Computed properties of KPSSe2 (Immm)

This crystal was derived from CsPSSe2 (Immm; itself a constructed crystal) by replacing Cs by K.

The geometry is from HSE06 (our DFT code, 420 eV cutoff) under symmetry constraints. Values from r2SCAN (our DFT code), r2SCAN+SOC (our DFT code) and the machine-learned potential PET-OMAD-S follow a separate relaxation.

Computing times, on virtual CPUs of a shared AMD EPYC server
Method | k-points | One run
HSE06 (our DFT code) | 5×5×5 | 44 s on 6 CPUs
r2SCAN (our DFT code) | 5×5×5 | 67 s on 1 CPU
r2SCAN+SOC (our DFT code) | 5×5×5 | 75 s on 2 CPUs
TM (VASP) | 5×5×5 | not given
PET-OMAD-S | n/a | under 1 s on 1 CPU
One run is the wall time to compute the 10-atom cell from scratch, at fixed geometry with those k-points, plus any analysis of its bands, orbitals and charges, which differs between methods.

A machine-learned potential finds that this structure, once disturbed, distorts and gains at least 9 meV per atom. The formation energy's elemental references include orthorhombic P and the S8 molecule.

The crystal is orthorhombic (Immm). Its primitive cell in extended XYZ format, in Å:
10
Lattice="-3.6509 4.7349 -4.4264 3.6509 4.7349 4.4264 3.6509 -4.7349 -4.4264" pbc="T T T"
P 0 3.262 0
P 0 6.208 0
S 0 4.735 -1.546
S 3.651 0 -2.881
Se 1.818 2.158 0
Se 1.833 2.577 -4.426
Se 5.484 2.158 0
Se -1.833 2.577 -4.426
K 0 0 -2.234
K 0 0 -6.619

P has 2 S at 2.14 and 2 Se at 2.13 Å.

Method | Band gap (eV) | Formation energy (eV/atom) | Volume per atom (Å³) | Highest TO phonon at Γ (cm⁻¹)
HSE06 | 2.15 | −0.634 | 30.61 | 535
r2SCAN | 1.40 | −0.679 | 29.19 | 520
r2SCAN+SOC | 1.39 | −0.679 | 29.20 | n/a
PET-OMAD-S | n/a | −0.545 | 27.49 | 506

In HSE06 the gap is nearly direct. Local-orbital PBEsol in the program SIESTA disagrees on the band gap, giving 0.79 eV.

At 0 K, HSE06 finds a vibration that is very soft or unstable.